Relaxed structures from a DFT study of HCOOH adsorbed on amorphous SiO2 with 4.1 OH per nm²

They can include metastable forms and reference structures, such as a clean host or a free molecule. Learned potentials proposed many of the starting structures, and made any amorphous part.

A slab (CH14O62Si29), relaxed in r2SCAN+rVV10 with the first 34 atoms held:
106
Lattice="12.0481 0 0 -0.1842 12.0409 0 0 0 28" pbc="T T F"
H 6.495 8.504 5
H 1.397 2.37 5.221
H 5.891 4.253 5.189
H 11.44 11.547 5.236
O 0.269 11.591 5.618
O 0.771 2.226 5.933
O 8.161 3.645 6.092
H 10.633 4.226 6.212
Si 6.606 3.958 6.436
Si 6.571 8.685 6.449
Si 0.771 0.764 6.654
O 7.192 10.182 6.744
H 2.94 4.14 6.884
Si 9.444 3.98 7.027
O 5.941 2.668 7.147
O 7.549 7.546 7.092
O 5.076 8.57 7.086
O 2.237 0.405 7.21
O 6.488 5.182 7.481
O 9.145 0.083 7.704
O 11.695 0.874 7.784
O 9.067 5.368 7.81
O 3.884 10.753 7.875
O 9.703 2.679 7.951
Si 7.654 6.183 7.968
Si 7.948 10.878 8
Si 3.326 0.06 8.346
Si 10.2 1.178 8.301
Si 4.285 9.267 8.312
O 8.806 9.659 8.647
O 2.967 8.441 8.835
O 6.863 11.426 9.101
O 5.329 9.28 9.562
O 2.308 11.819 9.685
Si 3.018 4.298 8.33
O 3.014 5.894 8.456
O 4.47 1.165 8.661
Si 5.367 2.515 8.669
O 4.386 3.747 8.988
O 1.811 3.599 9.163
O 7.326 6.419 9.536
Si 2.857 7.019 9.574
O 6.532 2.622 9.807
O 10.357 1.095 9.901
Si 9.203 9.473 10.213
O 1.419 6.773 10.289
O 10.691 10 10.49
O 11.735 3.274 10.561
O 4.145 7.025 10.572
Si 1.303 3.31 10.675
O 9.011 7.959 10.709
Si 7.112 11.489 10.705
O 9.047 3.179 10.778
Si 10.455 2.361 10.914
Si 4.97 8.397 10.911
O 7.972 0.861 11.033
Si 7.612 2.434 11.007
Si 7.666 7.081 10.965
Si 2.023 0.279 11.146
O 8.189 10.364 11.103
O 1.957 1.915 11.226
O 0.345 11.785 11.393
O 6.419 7.999 11.485
O 1.698 4.562 11.666
O 5.873 11.323 11.731
Si 1.185 6.117 11.76
Si 11.443 10.559 11.804
O 3.98 9.244 11.858
O 7.95 6.047 12.165
O 2.79 11.611 12.249
O 0.251 9.3 12.338
O 10.726 1.81 12.403
O 11.723 6.14 12.361
O 7.13 2.758 12.517
O 1.978 7.165 12.729
O 10.382 11.197 12.882
Si 3.383 10.272 12.957
Si 1.182 8.451 13.37
Si 5.961 11.279 13.385
Si 10.294 0.664 13.455
H 8.024 10.401 13.511
Si 8.252 6.462 13.725
O 9.707 7.208 13.739
O 8.755 0.947 13.813
Si 7.387 1.859 13.874
Si 11.196 6.612 13.853
O 2.285 9.506 13.881
O 7.138 10.262 13.866
O 4.582 10.676 13.942
O 6.234 0.732 13.953
H 7.03 8.326 14.147
H 2.593 3.203 14.365
O 7.109 7.384 14.361
O 0.151 7.774 14.422
O 1.828 1.357 14.45
H 0.952 0.922 14.612
C 1.675 2.652 14.594
O 8.388 5.108 14.618
O 11.247 0.782 14.777
O 0.637 3.187 14.945
H 11.806 4.669 14.907
H 9.304 4.969 14.925
O 11.104 5.348 14.859
H 7.581 3.712 15.057
H 11.277 1.667 15.173
O 7.323 2.775 15.175

A slab (CH14O62Si29), relaxed in r2SCAN+rVV10 with the first 34 atoms held:
106
Lattice="12.0481 0 0 -0.1842 12.0409 0 0 0 28" pbc="T T F"
H 6.495 8.504 5
H 1.397 2.37 5.221
H 5.891 4.253 5.189
H 11.44 11.547 5.236
O 0.269 11.591 5.618
O 0.771 2.226 5.933
O 8.161 3.645 6.092
H 10.633 4.226 6.212
Si 6.606 3.958 6.436
Si 6.571 8.685 6.449
Si 0.771 0.764 6.654
O 7.192 10.182 6.744
H 2.94 4.14 6.884
Si 9.444 3.98 7.027
O 5.941 2.668 7.147
O 7.549 7.546 7.092
O 5.076 8.57 7.086
O 2.237 0.405 7.21
O 6.488 5.182 7.481
O 9.145 0.083 7.704
O 11.695 0.874 7.784
O 9.067 5.368 7.81
O 3.884 10.753 7.875
O 9.703 2.679 7.951
Si 7.654 6.183 7.968
Si 7.948 10.878 8
Si 3.326 0.06 8.346
Si 10.2 1.178 8.301
Si 4.285 9.267 8.312
O 8.806 9.659 8.647
O 2.967 8.441 8.835
O 6.863 11.426 9.101
O 5.329 9.28 9.562
O 2.308 11.819 9.685
Si 3.014 4.296 8.331
O 3.008 5.892 8.463
O 4.471 1.165 8.66
Si 5.365 2.516 8.667
O 4.385 3.749 8.987
O 1.808 3.594 9.159
O 7.319 6.418 9.535
Si 2.849 7.021 9.576
O 6.53 2.624 9.806
O 10.35 1.092 9.901
Si 9.201 9.471 10.213
O 1.408 6.785 10.288
O 10.69 9.986 10.493
O 11.733 3.272 10.556
O 4.134 7.031 10.579
Si 1.3 3.309 10.673
O 9.001 7.957 10.711
Si 7.111 11.489 10.705
O 9.048 3.181 10.766
Si 10.455 2.357 10.917
Si 4.962 8.403 10.912
O 7.965 0.863 11.04
Si 7.617 2.437 10.998
Si 7.655 7.083 10.963
Si 2.013 0.28 11.143
O 8.184 10.362 11.101
O 1.953 1.914 11.22
O 0.337 11.78 11.368
O 6.409 7.999 11.49
O 1.694 4.569 11.652
O 5.872 11.325 11.732
Si 1.183 6.118 11.756
Si 11.434 10.567 11.805
O 3.974 9.261 11.854
O 7.936 6.047 12.165
O 2.77 11.624 12.267
O 10.713 1.819 12.406
O 11.721 6.129 12.37
O 0.244 9.309 12.351
O 7.144 2.766 12.515
O 1.969 7.17 12.726
O 10.369 11.21 12.865
Si 3.374 10.281 12.96
Si 1.179 8.457 13.37
Si 5.96 11.278 13.383
Si 10.332 0.675 13.486
H 8.029 10.419 13.535
Si 8.242 6.46 13.72
O 9.7 7.197 13.737
O 8.773 0.954 13.838
Si 7.409 1.844 13.846
Si 11.194 6.619 13.848
O 2.29 9.5 13.886
O 7.138 10.264 13.87
O 4.578 10.687 13.941
O 6.247 0.734 13.955
H 7.027 8.325 14.149
O 7.11 7.386 14.372
O 0.151 7.77 14.426
O 8.363 5.1 14.614
O 11.279 0.755 14.78
H 7.574 3.751 14.95
H 9.277 4.921 14.912
O 11.057 5.369 14.877
O 7.33 2.807 15.142
H 11.733 4.72 15.078
H 11.141 1.521 15.36
O 10.406 2.915 16.256
H 8.087 2.57 16.579
C 9.838 2.693 17.313
O 8.555 2.507 17.465
H 10.371 2.626 18.27

A slab (CH14O62Si29), relaxed in r2SCAN+rVV10 with the first 34 atoms held:
106
Lattice="12.0481 0 0 -0.1842 12.0409 0 0 0 28" pbc="T T F"
H 6.495 8.504 5
H 1.397 2.37 5.221
H 5.891 4.253 5.189
H 11.44 11.547 5.236
O 0.269 11.591 5.618
O 0.771 2.226 5.933
O 8.161 3.645 6.092
H 10.633 4.226 6.212
Si 6.606 3.958 6.436
Si 6.571 8.685 6.449
Si 0.771 0.764 6.654
O 7.192 10.182 6.744
H 2.94 4.14 6.884
Si 9.444 3.98 7.027
O 5.941 2.668 7.147
O 7.549 7.546 7.092
O 5.076 8.57 7.086
O 2.237 0.405 7.21
O 6.488 5.182 7.481
O 9.145 0.083 7.704
O 11.695 0.874 7.784
O 9.067 5.368 7.81
O 3.884 10.753 7.875
O 9.703 2.679 7.951
Si 7.654 6.183 7.968
Si 7.948 10.878 8
Si 3.326 0.06 8.346
Si 10.2 1.178 8.301
Si 4.285 9.267 8.312
O 8.806 9.659 8.647
O 2.967 8.441 8.835
O 6.863 11.426 9.101
O 5.329 9.28 9.562
O 2.308 11.819 9.685
Si 3.023 4.294 8.329
O 3.023 5.89 8.453
O 4.468 1.165 8.66
Si 5.368 2.512 8.667
O 4.392 3.748 8.989
O 1.819 3.585 9.156
O 7.32 6.419 9.535
Si 2.855 7.017 9.567
O 6.529 2.609 9.807
O 10.354 1.1 9.901
Si 9.196 9.471 10.216
O 1.41 6.769 10.265
O 11.732 3.286 10.535
O 10.678 10.002 10.511
O 4.136 7.027 10.576
Si 1.298 3.313 10.666
O 9.004 7.956 10.711
Si 7.109 11.488 10.705
O 9.037 3.187 10.752
Si 10.45 2.377 10.903
Si 4.965 8.399 10.91
O 7.97 0.857 11.047
Si 7.614 2.431 11.003
Si 7.661 7.077 10.967
Si 2.002 0.276 11.141
O 8.171 10.352 11.101
O 1.944 1.915 11.235
O 0.329 11.782 11.388
O 6.408 7.987 11.494
O 1.705 4.568 11.646
Si 1.185 6.121 11.74
O 5.862 11.32 11.722
O 3.971 9.26 11.845
Si 11.402 10.585 11.834
O 7.955 6.038 12.162
O 11.725 6.132 12.341
O 2.766 11.633 12.274
O 10.711 1.86 12.396
O 0.197 9.327 12.4
O 7.131 2.766 12.51
O 1.966 7.191 12.695
O 10.324 11.25 12.872
Si 3.371 10.274 12.953
Si 1.163 8.454 13.375
Si 5.96 11.273 13.373
Si 10.325 0.729 13.487
H 8.032 10.426 13.549
Si 8.274 6.414 13.725
Si 11.221 6.567 13.849
O 9.728 7.154 13.763
O 6.237 0.732 13.93
O 8.777 1.018 13.869
Si 7.381 1.872 13.874
O 2.282 9.501 13.877
O 7.134 10.261 13.863
O 4.573 10.686 13.933
H 7.037 8.261 14.163
O 7.131 7.324 14.387
O 0.169 7.728 14.431
H 2.506 1.894 14.495
H 3.891 3.544 14.519
C 2.103 2.912 14.601
O 2.99 3.889 14.606
O 8.413 5.041 14.59
O 11.32 0.846 14.744
O 0.918 3.138 14.709
H 11.819 1.675 14.833
H 11.881 4.612 14.821
O 11.159 5.267 14.817
H 9.328 4.878 14.883
H 7.524 3.707 15.077
O 7.16 2.801 15.156

A slab (CH14O62Si29), relaxed in r2SCAN+rVV10 with the first 34 atoms held:
106
Lattice="12.0481 0 0 -0.1842 12.0409 0 0 0 28" pbc="T T F"
H 6.495 8.504 5
H 1.397 2.37 5.221
H 5.891 4.253 5.189
H 11.44 11.547 5.236
O 0.269 11.591 5.618
O 0.771 2.226 5.933
O 8.161 3.645 6.092
H 10.633 4.226 6.212
Si 6.606 3.958 6.436
Si 6.571 8.685 6.449
Si 0.771 0.764 6.654
O 7.192 10.182 6.744
H 2.94 4.14 6.884
Si 9.444 3.98 7.027
O 5.941 2.668 7.147
O 7.549 7.546 7.092
O 5.076 8.57 7.086
O 2.237 0.405 7.21
O 6.488 5.182 7.481
O 9.145 0.083 7.704
O 11.695 0.874 7.784
O 9.067 5.368 7.81
O 3.884 10.753 7.875
O 9.703 2.679 7.951
Si 7.654 6.183 7.968
Si 7.948 10.878 8
Si 3.326 0.06 8.346
Si 10.2 1.178 8.301
Si 4.285 9.267 8.312
O 8.806 9.659 8.647
O 2.967 8.441 8.835
O 6.863 11.426 9.101
O 5.329 9.28 9.562
O 2.308 11.819 9.685
Si 3.029 4.3 8.326
O 3.05 5.897 8.437
O 4.471 1.163 8.659
Si 5.372 2.51 8.671
O 4.386 3.739 8.993
O 1.81 3.623 9.162
O 7.319 6.418 9.535
Si 2.868 7.013 9.557
O 6.528 2.617 9.814
O 10.361 1.103 9.901
O 1.417 6.742 10.241
Si 9.196 9.47 10.216
O 11.725 3.296 10.546
O 10.681 9.994 10.503
O 4.136 7.027 10.577
Si 1.288 3.306 10.659
O 9.003 7.954 10.709
Si 7.11 11.489 10.707
O 9.037 3.187 10.764
Si 10.446 2.373 10.912
Si 4.965 8.402 10.912
O 7.973 0.86 11.032
Si 7.611 2.431 11.015
Si 7.658 7.078 10.966
Si 2.004 0.273 11.142
O 8.175 10.354 11.1
O 1.939 1.916 11.217
O 0.329 11.78 11.374
O 6.408 7.993 11.489
O 1.709 4.56 11.671
Si 1.171 6.129 11.721
O 5.867 11.325 11.729
O 3.966 9.259 11.842
Si 11.415 10.574 11.822
O 7.944 6.044 12.166
O 11.709 6.139 12.305
O 2.758 11.624 12.274
O 10.722 1.844 12.399
O 0.221 9.314 12.37
O 7.142 2.754 12.526
O 1.964 7.174 12.684
O 10.352 11.227 12.876
Si 3.37 10.273 12.956
H 2.59 3.923 13.175
Si 1.167 8.446 13.366
Si 5.959 11.278 13.383
Si 10.33 0.705 13.484
H 8.036 10.459 13.606
Si 8.248 6.448 13.728
O 9.716 7.171 13.747
O 8.772 0.955 13.828
Si 11.2 6.568 13.817
Si 7.401 1.854 13.887
O 3.022 3.389 13.878
O 2.285 9.485 13.877
O 7.13 10.255 13.867
O 4.572 10.68 13.933
O 6.244 0.727 13.954
H 7.048 8.328 14.144
O 7.12 7.387 14.364
O 0.16 7.715 14.407
O 0.916 3.128 14.613
O 8.367 5.095 14.622
C 2.11 2.885 14.671
H 11.811 4.555 14.691
O 11.302 0.827 14.759
O 11.137 5.252 14.764
H 11.77 1.665 14.891
H 9.282 4.909 14.897
H 7.544 3.702 15.082
O 7.297 2.762 15.19
H 2.549 2.202 15.406
